Relaxed structures: Cu3Au(111) on WC-ended W2C(110) (ζ-Fe2N structure)

The metal film is strained to fit the substrate, and the learned potential PET-MAD placed it. DFT then relaxed the substrate's upper half and the film's two nearest planes, with the rest of the film rigid.

The strained film alone (20 Au and 60 Cu atoms), relaxed in r2SCAN+rVV10:
80
Lattice="0 5.1952 0 -23.0364 0 0 0 0 29.7197" pbc="T T F"
Au -21.193 0.992 17.571
Cu -14.374 0.444 17.749
Au -2.8 0.431 17.657
Au -16.664 1.545 17.666
Au -7.421 2.561 17.667
Cu -2.778 3.044 17.746
Au -12.035 4.643 17.666
Cu -9.722 0.996 17.761
Cu -5.148 1.428 17.754
Cu -11.962 2.062 17.761
Cu -0.546 2.066 17.782
Cu -19.04 2.527 17.76
Cu -14.333 3.106 17.773
Cu -9.779 3.504 17.76
Cu -21.238 3.577 17.811
Cu -16.561 4.141 17.759
Cu -5.11 4.111 17.763
Cu -0.462 4.563 17.755
Cu -18.888 5.14 17.756
Cu -7.339 5.168 17.761
Cu -4.287 0.168 19.85
Cu -11.21 0.694 19.845
Cu -2.015 1.707 19.849
Cu -8.907 2.247 19.846
Cu -15.823 2.768 19.848
Cu -22.708 3.287 19.831
Au -18.123 3.808 19.849
Cu -6.604 3.807 19.845
Cu -13.519 4.338 19.846
Cu -1.995 4.309 19.838
Cu -20.447 4.805 19.837
Cu -15.826 0.19 19.854
Au -22.749 0.679 19.885
Cu -18.12 1.216 19.857
Cu -6.608 1.223 19.858
Au -13.51 1.736 19.855
Cu -20.441 2.275 19.858
Au -4.304 2.763 19.859
Cu -11.223 3.312 19.863
Au -8.905 4.841 19.85
Cu -12.697 0.411 21.978
Cu -1.179 0.41 21.978
Au -19.608 0.93 21.978
Cu -8.09 0.93 21.978
Cu -15.001 1.45 21.978
Cu -3.483 1.45 21.978
Cu -21.912 1.969 21.978
Au -10.394 1.969 21.978
Cu -17.305 2.489 21.978
Cu -5.786 2.489 21.978
Cu -12.697 3.008 21.978
Au -1.179 3.008 21.978
Cu -19.608 3.528 21.978
Cu -8.09 3.528 21.978
Au -15.001 4.047 21.978
Cu -3.483 4.047 21.978
Cu -21.912 4.567 21.978
Cu -10.394 4.567 21.978
Cu -17.305 5.086 21.978
Au -5.786 5.086 21.978
Cu -14.233 0.237 24.123
Au -2.715 0.237 24.123
Cu -21.144 0.757 24.123
Cu -9.626 0.757 24.123
Au -16.537 1.276 24.123
Cu -5.018 1.276 24.123
Cu -11.929 1.796 24.123
Cu -0.411 1.796 24.123
Cu -18.84 2.315 24.123
Au -7.322 2.315 24.123
Cu -14.233 2.835 24.123
Cu -2.715 2.835 24.123
Au -21.144 3.354 24.123
Cu -9.626 3.354 24.123
Cu -16.537 3.874 24.123
Cu -5.018 3.874 24.123
Au -11.929 4.393 24.123
Cu -0.411 4.393 24.123
Cu -18.84 4.913 24.123
Cu -7.322 4.913 24.123

The substrate's slab alone (36 C and 72 W atoms), relaxed in r2SCAN+rVV10:
108
Lattice="0 5.1952 0 -23.0364 0 0 0 0 29.7197" pbc="T T F"
C -21.899 1.214 5.5
C -14.22 1.214 5.5
C -6.541 1.214 5.5
C -18.059 1.382 5.501
C -10.38 1.382 5.501
C -2.702 1.382 5.501
W -16.16 0.579 5.801
W -8.481 0.579 5.801
W -0.802 0.579 5.801
W -19.999 2.018 5.8
W -12.321 2.018 5.8
W -4.642 2.018 5.8
C -19.386 3.89 6.342
C -15.546 3.902 6.342
C -11.707 3.89 6.342
C -7.867 3.902 6.342
C -4.028 3.89 6.342
C -0.188 3.902 6.342
W -17.464 3.062 6.637
W -9.785 3.062 6.637
W -2.106 3.062 6.637
W -21.303 4.73 6.638
W -13.625 4.73 6.638
W -5.946 4.73 6.638
W -18.651 0.368 7.41
W -10.972 0.368 7.41
W -3.293 0.368 7.41
W -22.49 2.228 7.411
W -14.811 2.228 7.411
W -7.132 2.228 7.411
W -19.765 3.017 8.35
W -12.086 3.017 8.35
W -4.407 3.017 8.35
W -15.926 4.775 8.35
W -8.247 4.775 8.35
W -0.568 4.775 8.35
W -20.995 0.405 9.237
W -13.316 0.405 9.237
W -5.637 0.405 9.237
W -17.155 2.193 9.237
W -9.476 2.193 9.237
W -1.797 2.193 9.237
C -22.901 1.325 9.292
C -19.062 1.272 9.292
C -15.223 1.325 9.292
C -11.383 1.272 9.292
C -7.544 1.325 9.292
C -3.704 1.272 9.292
W -22.162 3.019 10.249
W -14.483 3.019 10.249
W -6.804 3.019 10.249
C -20.233 3.896 10.202
C -16.394 3.896 10.202
C -12.554 3.896 10.202
C -8.715 3.896 10.202
C -4.875 3.896 10.202
C -1.036 3.896 10.202
W -18.322 4.774 10.249
W -10.644 4.774 10.249
W -2.965 4.774 10.249
W -15.641 0.406 11.167
W -7.963 0.406 11.167
W -0.284 0.406 11.167
W -19.481 2.191 11.167
W -11.802 2.191 11.167
W -4.123 2.191 11.167
W -16.948 3.028 12.065
W -9.269 3.028 12.065
W -1.591 3.028 12.065
W -20.787 4.764 12.066
W -13.109 4.764 12.066
W -5.43 4.764 12.066
W -18.081 0.323 13.004
W -10.402 0.323 13.004
W -2.724 0.323 13.004
C -20.004 1.313 12.963
C -16.164 1.284 12.963
C -12.325 1.313 12.963
C -8.486 1.284 12.963
C -4.646 1.313 12.963
C -0.807 1.284 12.963
W -21.921 2.274 13.004
W -14.242 2.274 13.004
W -6.564 2.274 13.004
W -19.174 3.024 13.974
W -11.495 3.024 13.974
W -3.816 3.024 13.974
W -23.013 4.769 13.974
W -15.334 4.769 13.974
W -7.655 4.769 13.974
W -20.596 0.475 14.722
W -12.918 0.475 14.722
W -5.239 0.475 14.722
W -16.757 2.123 14.722
W -9.079 2.123 14.722
W -1.4 2.123 14.722
W -21.614 3.069 15.49
W -13.936 3.069 15.49
W -6.257 3.069 15.49
W -17.777 4.723 15.491
W -10.098 4.723 15.491
W -2.419 4.723 15.491
C -15.992 3.733 15.749
C -8.314 3.733 15.749
C -0.635 3.733 15.749
C -19.832 4.06 15.751
C -12.153 4.06 15.751
C -4.474 4.06 15.751

The strained film alone (20 Au and 60 Cu atoms), relaxed in r2SCAN+rVV10:
80
Lattice="0 5.1952 0 -23.0364 0 0 0 0 29.7197" pbc="T T F"
Au -16.566 0.925 18.025
Au -7.351 1.965 18.025
Au -21.173 3.003 18.025
Au -11.958 4.043 18.025
Au -2.744 5.082 18.025
Cu -21.092 0.414 18.102
Cu -9.647 0.39 18.104
Cu -5.098 0.825 18.095
Cu -0.432 1.429 18.104
Cu -11.877 1.453 18.102
Cu -18.92 1.864 18.095
Cu -14.254 2.468 18.104
Cu -2.663 2.492 18.102
Cu -9.706 2.903 18.095
Cu -16.484 3.531 18.102
Cu -5.039 3.508 18.104
Cu -0.491 3.942 18.095
Cu -18.861 4.547 18.104
Cu -7.27 4.57 18.102
Cu -14.313 4.981 18.095
Au -22.648 0.082 20.19
Cu -11.13 0.091 20.193
Cu -18.047 0.607 20.189
Cu -6.537 0.629 20.203
Au -13.433 1.121 20.19
Cu -1.915 1.13 20.193
Cu -8.832 1.646 20.189
Cu -20.359 1.668 20.203
Cu -15.737 2.169 20.193
Au -4.219 2.161 20.19
Cu -22.654 2.685 20.189
Cu -11.144 2.707 20.203
Au -18.041 3.2 20.19
Cu -6.523 3.208 20.193
Cu -13.44 3.724 20.189
Cu -1.93 3.746 20.203
Cu -20.345 4.247 20.193
Au -8.826 4.239 20.19
Cu -15.751 4.785 20.203
Cu -4.225 4.763 20.189
Au -19.523 0.332 22.316
Cu -8.005 0.332 22.316
Cu -14.916 0.851 22.316
Cu -3.398 0.851 22.316
Cu -21.827 1.371 22.316
Au -10.309 1.371 22.316
Cu -17.22 1.89 22.316
Cu -5.701 1.89 22.316
Cu -12.612 2.41 22.316
Au -1.094 2.41 22.316
Cu -19.523 2.929 22.316
Cu -8.005 2.929 22.316
Au -14.916 3.449 22.316
Cu -3.398 3.449 22.316
Cu -21.827 3.969 22.316
Cu -10.309 3.968 22.316
Cu -17.22 4.488 22.316
Au -5.701 4.488 22.316
Cu -12.612 5.008 22.316
Cu -1.094 5.008 22.316
Cu -21.059 0.159 24.461
Cu -9.541 0.159 24.461
Au -16.452 0.678 24.461
Cu -4.934 0.678 24.461
Cu -11.845 1.198 24.461
Cu -0.326 1.198 24.461
Cu -18.755 1.717 24.461
Au -7.237 1.717 24.461
Cu -14.148 2.237 24.461
Cu -2.63 2.237 24.461
Au -21.059 2.756 24.461
Cu -9.541 2.756 24.461
Cu -16.452 3.276 24.461
Cu -4.934 3.276 24.461
Au -11.845 3.795 24.461
Cu -0.326 3.795 24.461
Cu -18.755 4.315 24.461
Cu -7.237 4.315 24.461
Cu -14.148 4.834 24.461
Au -2.63 4.834 24.461
